Relaxed point defects in Li2TaNbO6 (R3)

Each is one defect in a periodic cell, named by the atoms that it adds and removes. Nearby atoms may have rearranged, and its site needn't be the most stable one. Unless it was free, the lattice is the bulk crystal's, which may come from another functional.

Mn in place of one Nb atom (Li16MnNb7O48Ta8, atomic moments summing to 3.7 μB), loosely relaxed in r2SCAN:
80
Lattice="-5.1363 -8.8963 0 -10.2726 0 0 -5.1363 -2.9654 -9.2268" pbc="T T T"
Li -15.405 -11.846 -9.205
Li -12.837 -7.422 -9.216
Li -5.126 -2.956 -9.13
Ta -17.996 -10.4 -8.54
Ta -12.821 -10.391 -8.534
Ta -15.405 -5.909 -8.544
Ta -10.271 -5.921 -8.54
O -8.362 -8.84 -7.659
O -16.331 -10.575 -7.623
O -11.197 -10.633 -7.55
O -13.492 -8.856 -7.625
O -16.394 -7.272 -7.63
O -11.255 -7.274 -7.62
O -13.749 -6.123 -7.63
O -8.623 -6.107 -7.605
O -10.955 -4.406 -7.62
O -5.738 -4.39 -7.561
O -13.898 -2.769 -7.559
O -8.708 -2.827 -7.647
Li -15.403 -8.91 -6.958
Li -10.271 -8.93 -6.978
Li -12.89 -4.401 -6.924
Li -7.665 -4.404 -6.92
Mn -5.184 -2.995 -6.365
Nb -7.677 -7.425 -6.252
Nb -12.846 -7.413 -6.239
Nb -10.268 -2.957 -6.231
O -6.732 -3.213 -5.358
O -9.682 -10.462 -5.306
O -14.729 -10.317 -5.314
O -16.968 -8.776 -5.314
O -11.846 -8.753 -5.29
O -9.37 -7.72 -5.347
O -14.514 -7.606 -5.317
O -7.046 -5.909 -5.289
O -12.222 -5.842 -5.322
O -9.255 -4.303 -5.32
O -14.457 -4.172 -5.315
O -11.928 -3.154 -5.298
Li -7.659 -1.521 -4.656
Li -10.255 -5.928 -4.578
Li -5.141 -5.889 -4.604
Li -12.861 -1.506 -4.639
Ta -7.656 -4.403 -3.986
Ta -15.403 -8.896 -3.931
Ta -10.289 -8.901 -3.933
Ta -12.853 -4.424 -3.943
O -13.75 -9.074 -3.003
O -8.617 -9.105 -3.035
O -10.92 -7.375 -3.023
O -5.805 -7.375 -3.011
O -13.85 -5.783 -3.043
O -8.698 -5.751 -3.04
O -11.209 -4.643 -3.015
O -6.049 -4.644 -2.995
O -8.356 -2.898 -3.044
O -3.232 -2.919 -2.994
O -6.117 -1.353 -3.004
O -11.254 -1.345 -3.008
Li -7.713 -7.386 -2.36
Li -10.266 -2.975 -2.354
Li -12.83 -7.395 -2.336
Li -5.134 -2.975 -2.336
Nb -10.245 -5.919 -1.622
Nb -5.125 -5.928 -1.615
Nb -7.707 -1.49 -1.622
Nb -2.563 -1.469 -1.613
O -12.191 -8.858 -0.666
O -7.023 -8.836 -0.682
O -14.401 -7.284 -0.691
O -9.245 -7.266 -0.696
O -11.922 -6.156 -0.709
O -6.778 -6.143 -0.664
O -9.612 -4.376 -0.689
O -4.466 -4.39 -0.691
O -11.843 -2.807 -0.656
O -6.706 -2.831 -0.69
O -9.376 -1.682 -0.689
O -4.231 -1.675 -0.692
Li -12.826 -4.471 0.001

Mn in place of one Nb atom (Li16MnNb7O48Ta8, charge -2, atomic moments summing to 3.9 μB), loosely relaxed in r2SCAN:
80
Lattice="-5.1363 -8.8963 0 -10.2726 0 0 -5.1363 -2.9654 -9.2268" pbc="T T T"
Li -15.384 -11.826 -9.221
Li -5.088 -2.968 -9.06
Ta -17.954 -10.386 -8.563
Ta -12.804 -10.396 -8.522
Ta -15.415 -5.907 -8.533
Ta -10.269 -5.929 -8.539
O -13.763 -2.825 -7.703
O -16.286 -10.557 -7.642
O -11.189 -10.626 -7.561
O -13.494 -8.861 -7.622
O -8.353 -8.842 -7.644
O -16.396 -7.277 -7.63
O -11.235 -7.287 -7.613
O -13.742 -6.141 -7.642
O -8.612 -6.095 -7.613
O -10.954 -4.413 -7.623
O -5.75 -4.414 -7.573
O -8.697 -2.838 -7.639
Li -15.403 -8.898 -6.971
Li -10.221 -9.012 -6.907
Li -12.943 -4.41 -6.929
Li -7.615 -4.379 -6.892
Mn -5.13 -2.956 -6.283
Nb -12.832 -7.411 -6.231
Nb -7.711 -7.411 -6.234
Nb -10.272 -2.974 -6.226
O -14.74 -10.322 -5.305
O -9.64 -10.306 -5.308
O -16.98 -8.769 -5.305
O -11.876 -8.754 -5.278
O -14.518 -7.608 -5.317
O -9.375 -7.617 -5.325
O -12.193 -5.862 -5.326
O -7.037 -5.904 -5.284
O -9.328 -4.336 -5.295
O -14.401 -4.231 -5.307
O -6.92 -3.201 -5.28
O -11.936 -3.127 -5.306
Li -7.763 -10.393 -4.664
Li -5.131 -5.858 -4.669
Li -7.683 -1.526 -4.646
Li -10.284 -5.955 -4.543
Ta -10.25 -8.989 -3.987
Ta -12.923 -4.413 -3.988
Ta -7.661 -4.36 -3.992
Ta -15.415 -8.892 -3.939
O -13.762 -9.074 -3.006
O -8.604 -9.085 -3.002
O -10.91 -7.4 -3.048
O -5.821 -7.384 -3.001
O -13.859 -5.795 -3.043
O -8.716 -5.775 -3.043
O -11.238 -4.644 -3.04
O -6.061 -4.637 -2.979
O -8.403 -2.917 -2.967
O -3.238 -2.908 -2.984
O -6.133 -1.365 -3
O -11.249 -1.346 -3.004
Li -12.788 -7.397 -2.358
Li -7.74 -7.373 -2.347
Li -10.294 -3.019 -2.328
Li -5.138 -2.971 -2.339
Nb -10.242 -5.937 -1.686
Nb -5.124 -5.931 -1.622
Nb -7.712 -1.482 -1.617
Nb -2.558 -1.463 -1.613
O -12.143 -8.84 -0.722
O -7.006 -8.844 -0.67
O -14.399 -7.272 -0.702
O -9.234 -7.264 -0.699
O -11.928 -6.141 -0.749
O -6.779 -6.136 -0.663
O -9.63 -4.381 -0.711
O -4.46 -4.387 -0.69
O -11.842 -2.817 -0.674
O -6.702 -2.829 -0.678
O -9.37 -1.662 -0.673
O -4.228 -1.673 -0.685
Li -12.803 -4.487 -0.004
Li -7.738 -4.46 -0.002

Mn in place of one Nb atom (Li16MnNb7O48Ta8, charge -4, atomic moments summing to 3.9 μB), loosely relaxed in r2SCAN:
80
Lattice="-5.1363 -8.8963 0 -10.2726 0 0 -5.1363 -2.9654 -9.2268" pbc="T T T"
Li -5.149 -2.968 -9.027
Ta -12.796 -10.373 -8.575
Ta -10.237 -5.928 -8.585
Ta -17.983 -10.401 -8.542
Ta -15.431 -5.926 -8.542
O -11.183 -10.513 -7.681
O -5.839 -4.451 -7.672
O -13.774 -2.838 -7.668
O -16.309 -10.549 -7.631
O -13.528 -8.841 -7.626
O -8.364 -8.837 -7.631
O -16.392 -7.303 -7.627
O -11.234 -7.251 -7.586
O -13.753 -6.127 -7.633
O -8.599 -6.088 -7.612
O -10.971 -4.421 -7.61
O -8.707 -2.791 -7.613
Li -15.395 -8.913 -6.977
Li -10.226 -9.012 -6.909
Li -12.959 -4.434 -6.901
Li -7.624 -4.342 -6.912
Nb -12.806 -7.433 -6.27
Nb -10.272 -3.019 -6.271
Nb -7.718 -7.399 -6.23
Mn -5.139 -2.964 -6.243
O -14.768 -10.33 -5.269
O -9.565 -10.191 -5.285
O -16.99 -8.757 -5.295
O -11.87 -8.78 -5.276
O -14.515 -7.597 -5.292
O -9.369 -7.555 -5.308
O -12.158 -5.907 -5.273
O -7.008 -5.898 -5.286
O -14.335 -4.398 -5.278
O -9.299 -4.343 -5.304
O -6.921 -3.181 -5.273
O -11.94 -3.123 -5.283
Li -7.743 -10.391 -4.658
Li -15.377 -5.903 -4.667
Li -7.701 -1.529 -4.671
Li -10.286 -5.937 -4.533
Ta -10.237 -8.993 -3.989
Ta -15.375 -8.895 -3.984
Ta -12.92 -4.439 -4.028
Ta -7.646 -4.368 -3.994
O -13.742 -9.068 -3.001
O -8.611 -9.059 -2.971
O -10.918 -7.372 -3.047
O -5.819 -7.381 -2.999
O -8.685 -5.771 -3.044
O -11.186 -4.638 -3.043
O -6.035 -4.622 -2.992
O -8.394 -2.918 -2.966
O -3.255 -2.91 -2.992
O -6.119 -1.364 -2.98
O -11.241 -1.305 -2.975
O -13.811 -5.779 -2.947
Li -12.779 -7.391 -2.34
Li -7.744 -7.376 -2.322
Li -10.291 -3.02 -2.339
Li -5.121 -2.984 -2.338
Nb -5.128 -5.977 -1.658
Nb -10.275 -5.926 -1.709
Nb -2.545 -1.499 -1.657
Nb -7.715 -1.482 -1.617
O -12.147 -8.845 -0.7
O -14.409 -7.297 -0.678
O -9.262 -7.257 -0.728
O -11.937 -6.145 -0.728
O -6.826 -6.092 -0.702
O -9.618 -4.377 -0.729
O -11.846 -2.866 -0.707
O -6.719 -2.833 -0.672
O -9.371 -1.658 -0.68
O -4.247 -1.665 -0.666
O -7.05 -8.85 -0.649
O -4.489 -4.4 -0.647
Li -10.233 -8.856 -0.016
Li -12.827 -4.505 -0.025
Li -7.75 -4.464 -0.016

Mn in place of one Nb atom (Li16MnNb7O48Ta8, charge -3, atomic moments summing to 4.8 μB), loosely relaxed in r2SCAN:
80
Lattice="-5.1363 -8.8963 0 -10.2726 0 0 -5.1363 -2.9654 -9.2268" pbc="T T T"
Li -5.121 -2.97 -9.022
Ta -17.975 -10.397 -8.541
Ta -12.828 -10.372 -8.541
Ta -15.427 -5.921 -8.545
Ta -10.269 -5.929 -8.541
O -11.201 -10.518 -7.685
O -5.834 -4.45 -7.671
O -13.778 -2.833 -7.676
O -16.303 -10.555 -7.625
O -13.522 -8.842 -7.629
O -8.361 -8.836 -7.635
O -16.4 -7.295 -7.632
O -11.238 -7.288 -7.615
O -13.747 -6.135 -7.631
O -8.617 -6.091 -7.611
O -10.962 -4.416 -7.613
O -8.711 -2.829 -7.638
Li -15.405 -8.903 -6.981
Li -10.219 -9.017 -6.897
Li -12.957 -4.429 -6.916
Li -7.613 -4.35 -6.895
Nb -12.821 -7.405 -6.233
Nb -7.715 -7.404 -6.233
Nb -10.274 -2.982 -6.226
Mn -5.141 -2.966 -6.245
O -14.741 -10.321 -5.3
O -9.572 -10.194 -5.287
O -16.98 -8.759 -5.294
O -11.877 -8.765 -5.28
O -14.508 -7.613 -5.304
O -9.37 -7.564 -5.316
O -12.135 -5.896 -5.311
O -7.017 -5.898 -5.288
O -14.321 -4.4 -5.275
O -9.313 -4.33 -5.301
O -6.926 -3.188 -5.279
O -11.928 -3.126 -5.293
Li -7.747 -10.386 -4.669
Li -15.381 -5.895 -4.664
Li -7.684 -1.525 -4.661
Li -10.267 -5.939 -4.52
Ta -10.235 -8.992 -3.993
Ta -12.942 -4.439 -3.985
Ta -7.641 -4.368 -3.992
Ta -15.407 -8.895 -3.943
O -10.914 -7.374 -3.05
O -13.76 -9.071 -3
O -8.604 -9.069 -2.971
O -5.811 -7.378 -3.003
O -13.82 -5.816 -2.971
O -8.688 -5.771 -3.05
O -11.195 -4.648 -3.047
O -6.028 -4.626 -2.989
O -8.392 -2.92 -2.965
O -3.246 -2.91 -2.991
O -6.128 -1.359 -2.986
O -11.246 -1.342 -3.004
Li -12.77 -7.404 -2.323
Li -7.748 -7.371 -2.348
Li -10.29 -3.03 -2.329
Li -5.131 -2.974 -2.345
Nb -10.273 -5.929 -1.709
Nb -5.13 -5.938 -1.614
Nb -7.714 -1.488 -1.62
Nb -2.559 -1.47 -1.619
O -12.154 -8.845 -0.703
O -7.025 -8.844 -0.688
O -14.419 -7.28 -0.679
O -9.25 -7.26 -0.727
O -11.937 -6.152 -0.733
O -6.812 -6.099 -0.712
O -9.625 -4.377 -0.733
O -4.467 -4.386 -0.679
O -11.855 -2.85 -0.711
O -6.709 -2.832 -0.669
O -9.372 -1.659 -0.682
O -4.237 -1.674 -0.678
Li -10.247 -8.853 -0.012
Li -12.811 -4.502 -0.015
Li -7.755 -4.458 -0.017

Mn in place of one Nb atom (Li16MnNb7O48Ta8, charge +1, atomic moments summing to 1 μB), loosely relaxed in r2SCAN:
80
Lattice="-5.1363 -8.8963 0 -10.2726 0 0 -5.1363 -2.9654 -9.2268" pbc="T T T"
Li -12.834 -7.424 -9.208
Li -7.7 -7.408 -9.206
Li -10.283 -2.975 -9.213
Li -5.131 -2.973 -9.09
Ta -10.272 -5.93 -8.559
Ta -18.022 -10.404 -8.521
Ta -12.789 -10.4 -8.52
Ta -15.421 -5.873 -8.517
O -16.341 -10.582 -7.623
O -13.48 -8.863 -7.624
O -8.383 -8.851 -7.629
O -16.405 -7.258 -7.626
O -11.263 -7.271 -7.639
O -13.755 -6.111 -7.614
O -8.624 -6.123 -7.628
O -10.933 -4.405 -7.641
O -8.683 -2.835 -7.622
O -11.183 -10.655 -7.545
O -5.743 -4.369 -7.546
O -13.906 -2.779 -7.55
Li -15.405 -8.897 -6.971
Li -10.294 -8.918 -6.971
Li -7.667 -4.463 -6.965
Li -12.855 -4.411 -6.973
Nb -12.853 -7.412 -6.253
Nb -7.687 -7.427 -6.251
Nb -10.264 -2.947 -6.257
Mn -5.113 -2.953 -6.193
O -9.681 -10.475 -5.352
O -14.515 -4.157 -5.376
O -6.63 -3.108 -5.363
O -14.742 -10.32 -5.319
O -16.97 -8.766 -5.314
O -11.812 -8.751 -5.321
O -9.37 -7.675 -5.319
O -14.505 -7.619 -5.32
O -7.056 -5.867 -5.32
O -12.21 -5.847 -5.316
O -9.227 -4.291 -5.321
O -11.943 -3.19 -5.333
Li -10.262 -5.936 -4.651
Li -12.822 -10.35 -4.59
Li -5.174 -5.955 -4.572
Li -12.8 -1.508 -4.589
Ta -15.408 -8.899 -3.936
Ta -10.305 -8.848 -3.923
Ta -7.732 -4.495 -3.939
Ta -12.774 -4.449 -3.933
O -8.625 -9.107 -3.055
O -13.847 -5.771 -3.072
O -6.042 -4.635 -3.057
O -8.341 -2.915 -3.066
O -3.247 -2.909 -3.081
O -13.751 -9.09 -3.022
O -10.945 -7.361 -2.991
O -5.8 -7.366 -3.029
O -8.691 -5.789 -2.995
O -11.182 -4.622 -2.984
O -11.266 -1.353 -3.031
O -6.133 -1.34 -3.033
Li -5.138 -2.964 -2.386
Li -12.87 -7.411 -2.323
Li -7.69 -7.436 -2.326
Li -10.245 -2.943 -2.315
Nb -5.124 -5.925 -1.626
Nb -7.702 -1.49 -1.621
Nb -2.569 -1.474 -1.625
Nb -10.267 -5.933 -1.527
O -12.206 -8.852 -0.665
O -7.04 -8.838 -0.698
O -14.397 -7.274 -0.702
O -9.266 -7.287 -0.664
O -11.942 -6.127 -0.668
O -6.778 -6.149 -0.678
O -9.602 -4.392 -0.663
O -4.462 -4.388 -0.716
O -11.842 -2.808 -0.675
O -6.704 -2.838 -0.707
O -9.377 -1.697 -0.702
O -4.237 -1.685 -0.72

In in place of one Nb atom (InLi16Nb7O48Ta8, charge -2), loosely relaxed in r2SCAN:
80
Lattice="-5.1363 -8.8963 0 -10.2726 0 0 -5.1363 -2.9654 -9.2268" pbc="T T T"
Li -15.389 -11.83 -9.218
Li -17.953 -7.45 -9.215
Li -12.874 -7.42 -9.217
Li -5.132 -2.958 -9.126
Ta -17.964 -10.386 -8.546
Ta -12.845 -10.368 -8.543
Ta -15.419 -5.94 -8.548
Ta -10.272 -5.929 -8.541
O -11.183 -10.498 -7.693
O -5.867 -4.447 -7.686
O -13.763 -2.864 -7.688
O -16.3 -10.558 -7.631
O -13.522 -8.841 -7.633
O -8.362 -8.847 -7.636
O -16.401 -7.296 -7.639
O -11.251 -7.286 -7.628
O -13.753 -6.129 -7.633
O -8.615 -6.106 -7.622
O -10.949 -4.409 -7.624
O -8.703 -2.827 -7.641
Li -15.408 -8.897 -6.962
Li -10.243 -8.944 -6.921
Li -12.9 -4.453 -6.908
Li -7.679 -4.407 -6.914
In -5.138 -2.97 -6.252
Nb -12.821 -7.406 -6.22
Nb -7.715 -7.401 -6.221
Nb -10.276 -2.98 -6.218
O -14.747 -10.324 -5.301
O -9.523 -10.181 -5.29
O -16.974 -8.753 -5.299
O -11.857 -8.769 -5.297
O -14.501 -7.617 -5.305
O -9.368 -7.547 -5.307
O -12.124 -5.899 -5.309
O -7.019 -5.878 -5.306
O -14.332 -4.452 -5.278
O -9.32 -4.336 -5.299
O -6.959 -3.151 -5.277
O -11.942 -3.142 -5.307
Li -7.726 -10.373 -4.605
Li -15.388 -5.918 -4.609
Li -7.704 -1.508 -4.608
Li -10.269 -5.934 -4.541
Ta -10.234 -8.966 -3.972
Ta -12.92 -4.45 -3.967
Ta -7.661 -4.381 -3.973
Ta -15.409 -8.894 -3.945
O -13.754 -9.088 -3.015
O -8.609 -9.06 -2.962
O -10.921 -7.368 -3.045
O -5.799 -7.368 -3.019
O -13.803 -5.816 -2.961
O -8.689 -5.777 -3.042
O -11.191 -4.643 -3.044
O -6.03 -4.63 -3.009
O -8.395 -2.93 -2.958
O -3.249 -2.914 -3.014
O -6.124 -1.356 -3.008
O -11.263 -1.343 -3.021
Li -12.792 -7.42 -2.322
Li -7.727 -7.374 -2.323
Li -10.296 -3.008 -2.325
Li -5.134 -2.966 -2.329
Nb -10.272 -5.931 -1.694
Nb -5.129 -5.937 -1.608
Nb -7.713 -1.484 -1.61
Nb -2.559 -1.471 -1.608
O -12.152 -8.831 -0.723
O -7.026 -8.843 -0.692
O -14.415 -7.283 -0.686
O -9.251 -7.265 -0.719
O -11.933 -6.146 -0.72
O -6.817 -6.114 -0.726
O -9.622 -4.381 -0.722
O -4.468 -4.389 -0.683
O -11.845 -2.855 -0.725
O -6.701 -2.831 -0.68
O -9.372 -1.665 -0.691
O -4.235 -1.684 -0.687

In in place of one Nb atom (InLi16Nb7O48Ta8), loosely relaxed in r2SCAN:
80
Lattice="-5.1363 -8.8963 0 -10.2726 0 0 -5.1363 -2.9654 -9.2268" pbc="T T T"
Li -10.403 -11.808 -9.214
Li -12.798 -7.423 -9.186
Li -10.265 -2.966 -9.19
Ta -12.878 -10.39 -8.561
Ta -17.829 -10.213 -8.641
Ta -15.398 -5.922 -8.516
Ta -10.283 -5.905 -8.533
O -11.22 -10.593 -7.716
O -8.313 -8.712 -7.736
O -5.909 -4.435 -7.699
O -8.714 -2.86 -7.653
O -16.259 -10.512 -7.629
O -13.512 -8.851 -7.631
O -16.363 -7.265 -7.593
O -11.255 -7.295 -7.648
O -13.742 -6.109 -7.579
O -8.639 -6.089 -7.598
O -10.979 -4.391 -7.626
O -13.705 -2.466 -7.247
Li -10.203 -9.005 -7.06
Li -7.774 -4.462 -6.952
Li -15.369 -8.878 -6.899
Li -12.858 -4.423 -6.795
Nb -12.792 -7.437 -6.24
Nb -7.7 -7.415 -6.234
In -5.331 -3.114 -6.205
Nb -10.258 -2.974 -6.211
O -8.992 -10.532 -6.029
O -11.739 -8.857 -5.354
O -14.746 -10.331 -5.283
O -16.938 -8.731 -5.304
O -14.445 -7.657 -5.29
O -9.367 -7.72 -5.299
O -12.118 -5.955 -5.271
O -7.06 -5.858 -5.31
O -14.346 -4.478 -5.277
O -9.318 -4.348 -5.293
O -11.898 -3.22 -5.281
O -7.045 -3.086 -5.194
Li -12.741 -1.516 -4.651
Li -12.861 -10.333 -4.584
Li -15.403 -5.969 -4.585
Li -10.276 -5.863 -4.592
Ta -12.935 -4.486 -3.957
Ta -15.404 -8.897 -3.93
Ta -10.37 -8.78 -3.865
Ta -7.696 -4.392 -3.948
O -8.663 -9.163 -3.119
O -8.734 -5.844 -3.057
O -13.736 -9.107 -3.008
O -5.788 -7.377 -3.007
O -11.188 -4.673 -3.025
O -6.067 -4.65 -3.006
O -3.266 -2.942 -3.024
O -6.124 -1.353 -3.035
O -11.278 -1.349 -3.037
O -11.048 -7.382 -2.927
O -13.823 -5.83 -2.939
O -8.433 -2.971 -2.878
Li -10.357 -2.972 -2.374
Li -7.708 -7.454 -2.347
Li -12.92 -7.419 -2.298
Li -5.156 -2.972 -2.303
Nb -10.185 -5.822 -1.657
Nb -5.145 -5.93 -1.586
Nb -7.742 -1.507 -1.6
Nb -2.585 -1.514 -1.642
O -7.114 -8.82 -0.785
O -9.319 -7.267 -0.722
O -6.835 -6.129 -0.719
O -11.915 -6.034 -0.708
O -4.495 -4.373 -0.691
O -9.551 -4.344 -0.676
O -11.818 -2.838 -0.732
O -6.706 -2.817 -0.679
O -4.248 -1.692 -0.697
O -12.234 -8.829 -0.602
O -14.412 -7.272 -0.629
O -9.365 -1.612 -0.62
Li -2.595 -4.399 -0.009

In in place of one Nb atom (InLi16Nb7O48Ta8, charge +2), loosely relaxed in r2SCAN:
80
Lattice="-5.1363 -8.8963 0 -10.2726 0 0 -5.1363 -2.9654 -9.2268" pbc="T T T"
Li -12.816 -7.43 -9.165
Li -10.16 -3.023 -9.17
Ta -17.716 -10.369 -8.859
Ta -12.878 -10.368 -8.535
Ta -15.448 -5.965 -8.512
Ta -10.316 -5.936 -8.543
O -11.205 -10.571 -7.663
O -11.34 -7.276 -7.658
O -6.031 -4.519 -7.698
O -16.283 -10.559 -7.634
O -13.53 -8.854 -7.594
O -16.469 -7.334 -7.626
O -8.663 -6.302 -7.6
O -10.923 -4.423 -7.6
O -8.703 -2.85 -7.643
O -13.816 -6.103 -7.533
O -13.703 -2.622 -7.404
O -8.512 -9.21 -7.348
Li -10.477 -8.876 -7.039
Li -7.875 -4.517 -7.043
Li -15.418 -8.91 -6.926
Li -12.811 -4.471 -6.777
O -8.61 -10.368 -6.454
In -5.349 -3.146 -6.34
Nb -12.849 -7.401 -6.221
Nb -10.252 -2.948 -6.206
Nb -7.669 -7.359 -6.143
O -14.73 -10.316 -5.279
O -11.73 -8.799 -5.339
O -16.938 -8.745 -5.286
O -9.348 -7.722 -5.254
O -12.156 -5.905 -5.281
O -7.012 -5.853 -5.255
O -14.347 -4.332 -5.272
O -9.256 -4.341 -5.317
O -11.884 -3.186 -5.268
O -14.475 -7.619 -5.25
O -6.952 -3.056 -5.119
Li -12.829 -10.282 -4.636
Li -10.297 -5.819 -4.628
Li -15.348 -5.901 -4.536
Li -12.642 -1.494 -4.522
Ta -7.675 -4.359 -3.952
Ta -15.403 -8.885 -3.913
Ta -12.927 -4.435 -3.945
Ta -10.39 -8.745 -3.813
O -8.675 -9.143 -3.08
O -13.741 -9.111 -2.982
O -5.788 -7.382 -2.969
O -13.864 -5.786 -2.983
O -8.726 -5.822 -3.035
O -11.205 -4.664 -3.002
O -6.081 -4.65 -2.96
O -3.256 -2.894 -3.021
O -11.281 -1.334 -3.026
O -6.138 -1.342 -3.034
O -11.077 -7.344 -2.884
O -8.481 -2.97 -2.871
Li -12.983 -7.398 -2.498
Li -10.428 -2.976 -2.371
Li -7.693 -7.444 -2.331
Li -5.147 -2.953 -2.35
Nb -10.135 -5.813 -1.687
Nb -5.152 -5.928 -1.58
Nb -7.788 -1.585 -1.641
Nb -2.585 -1.471 -1.63
O -7.104 -8.794 -0.756
O -11.783 -2.815 -0.764
O -12.093 -8.875 -0.676
O -14.35 -7.28 -0.661
O -9.322 -7.245 -0.686
O -6.819 -6.127 -0.675
O -4.468 -4.408 -0.664
O -9.561 -4.342 -0.663
O -6.694 -2.831 -0.69
O -11.934 -5.969 -0.633
O -4.209 -1.725 -0.647
O -9.324 -1.588 -0.535
Li -5.245 -8.816 -0.086
Li -2.575 -4.289 -0.137

In in place of one Nb atom (InLi16Nb7O48Ta8, charge +4, atomic moments summing to 1.7 μB), loosely relaxed in r2SCAN:
80
Lattice="-5.1363 -8.8963 0 -10.2726 0 0 -5.1363 -2.9654 -9.2268" pbc="T T T"
Li -12.813 -7.431 -9.172
Li -10.12 -3.034 -9.2
Ta -17.703 -10.415 -8.995
Ta -12.861 -10.356 -8.52
Ta -15.458 -5.979 -8.514
Ta -10.333 -5.945 -8.545
O -16.336 -10.603 -7.663
O -11.365 -7.27 -7.669
O -6.052 -4.533 -7.697
O -11.202 -10.589 -7.599
O -13.536 -8.852 -7.587
O -16.478 -7.347 -7.606
O -8.674 -6.309 -7.577
O -10.914 -4.44 -7.57
O -8.722 -2.827 -7.645
O -13.828 -6.091 -7.534
O -8.409 -9.184 -7.364
O -13.689 -2.501 -7.321
Li -7.94 -4.531 -7.195
Li -10.528 -8.841 -7.025
Li -15.433 -8.935 -6.939
Li -12.773 -4.541 -6.744
O -8.631 -10.268 -6.527
In -5.42 -3.21 -6.279
Nb -12.88 -7.385 -6.228
Nb -10.255 -2.929 -6.221
Nb -7.622 -7.286 -6.131
O -11.739 -8.757 -5.352
O -14.775 -10.283 -5.311
O -16.975 -8.727 -5.255
O -9.332 -7.73 -5.272
O -12.166 -5.894 -5.285
O -6.961 -5.776 -5.251
O -14.339 -4.318 -5.251
O -9.149 -4.272 -5.32
O -11.877 -3.183 -5.263
O -14.483 -7.61 -5.228
O -6.91 -2.866 -4.909
Li -12.921 -10.135 -4.659
Li -10.3 -5.8 -4.682
Li -15.328 -5.9 -4.514
Li -12.647 -1.505 -4.441
Ta -15.433 -8.88 -3.908
Ta -10.35 -8.739 -3.878
Ta -12.914 -4.444 -3.93
Ta -7.715 -4.423 -3.863
O -6.115 -1.468 -3.209
O -8.683 -9.169 -3.069
O -13.737 -9.15 -3.007
O -8.695 -5.858 -3.025
O -13.864 -5.788 -2.967
O -11.177 -4.694 -3.015
O -3.225 -2.905 -3
O -11.279 -1.332 -3.003
O -11.032 -7.377 -2.901
O -5.783 -7.382 -2.939
O -6.084 -4.649 -2.928
O -8.526 -3.017 -2.827
Li -12.951 -7.422 -2.695
Li -10.47 -2.994 -2.391
Li -5.118 -2.97 -2.355
Li -7.685 -7.483 -2.288
Nb -10.149 -5.827 -1.666
Nb -5.141 -5.927 -1.572
Nb -7.835 -1.61 -1.647
Nb -2.585 -1.48 -1.61
O -12.017 -8.897 -0.797
O -7.118 -8.8 -0.73
O -9.32 -7.236 -0.673
O -11.945 -5.966 -0.669
O -9.568 -4.36 -0.651
O -11.775 -2.819 -0.747
O -6.689 -2.816 -0.707
O -14.362 -7.323 -0.604
O -6.799 -6.14 -0.65
O -4.464 -4.427 -0.645
O -4.207 -1.741 -0.638
O -9.314 -1.576 -0.505
Li -5.276 -8.85 -0.108
Li -2.587 -4.286 -0.126

In in place of one Nb atom (InLi16Nb7O48Ta8, charge -1, atomic moments summing to 0.9 μB), loosely relaxed in r2SCAN:
80
Lattice="-5.1363 -8.8963 0 -10.2726 0 0 -5.1363 -2.9654 -9.2268" pbc="T T T"
Li -15.394 -11.848 -9.217
Li -17.969 -7.448 -9.222
Li -12.853 -7.417 -9.221
Li -5.14 -2.957 -9.149
Ta -17.964 -10.398 -8.553
Ta -15.423 -5.935 -8.552
Ta -12.846 -10.365 -8.545
Ta -10.274 -5.931 -8.539
O -11.18 -10.491 -7.694
O -5.89 -4.445 -7.691
O -13.77 -2.871 -7.687
O -16.304 -10.563 -7.629
O -8.364 -8.863 -7.632
O -13.522 -8.833 -7.631
O -16.401 -7.302 -7.638
O -11.267 -7.276 -7.62
O -13.772 -6.107 -7.608
O -8.619 -6.123 -7.616
O -10.941 -4.404 -7.627
O -8.699 -2.819 -7.636
Li -15.407 -8.906 -6.954
Li -10.249 -8.925 -6.948
Li -12.858 -4.439 -6.925
Li -7.708 -4.42 -6.93
In -5.161 -2.978 -6.293
Nb -12.837 -7.418 -6.221
Nb -7.686 -7.414 -6.238
Nb -10.275 -2.975 -6.218
O -14.747 -10.322 -5.299
O -9.518 -10.178 -5.31
O -16.972 -8.765 -5.298
O -11.86 -8.764 -5.283
O -14.512 -7.617 -5.304
O -9.37 -7.615 -5.314
O -12.152 -5.885 -5.302
O -7.033 -5.891 -5.305
O -14.341 -4.452 -5.284
O -9.313 -4.337 -5.304
O -11.946 -3.151 -5.308
O -6.951 -3.149 -5.278
Li -5.138 -5.94 -4.602
Li -12.841 -1.487 -4.62
Li -7.712 -1.499 -4.618
Li -10.271 -5.939 -4.55
Ta -7.673 -4.383 -3.97
Ta -15.407 -8.9 -3.934
Ta -10.268 -8.921 -3.919
Ta -12.873 -4.449 -3.923
O -8.7 -5.785 -3.054
O -13.748 -9.094 -3.016
O -8.628 -9.058 -2.957
O -10.94 -7.354 -3.041
O -5.796 -7.367 -3.02
O -13.797 -5.805 -2.956
O -11.175 -4.631 -3.032
O -6.032 -4.633 -3.021
O -8.396 -2.933 -2.953
O -3.257 -2.914 -3.022
O -6.114 -1.37 -3.016
O -11.27 -1.342 -3.016
Li -12.804 -7.421 -2.328
Li -7.719 -7.376 -2.33
Li -10.294 -2.99 -2.323
Li -5.134 -2.977 -2.299
Nb -10.259 -5.92 -1.66
Nb -5.133 -5.939 -1.608
Nb -7.72 -1.49 -1.61
Nb -2.561 -1.467 -1.605
O -12.152 -8.831 -0.731
O -7.032 -8.838 -0.693
O -14.416 -7.28 -0.685
O -9.259 -7.27 -0.717
O -11.928 -6.136 -0.719
O -6.823 -6.114 -0.727
O -9.607 -4.378 -0.708
O -4.478 -4.387 -0.684
O -11.845 -2.855 -0.723
O -6.704 -2.827 -0.677
O -9.375 -1.667 -0.684
O -4.234 -1.687 -0.685
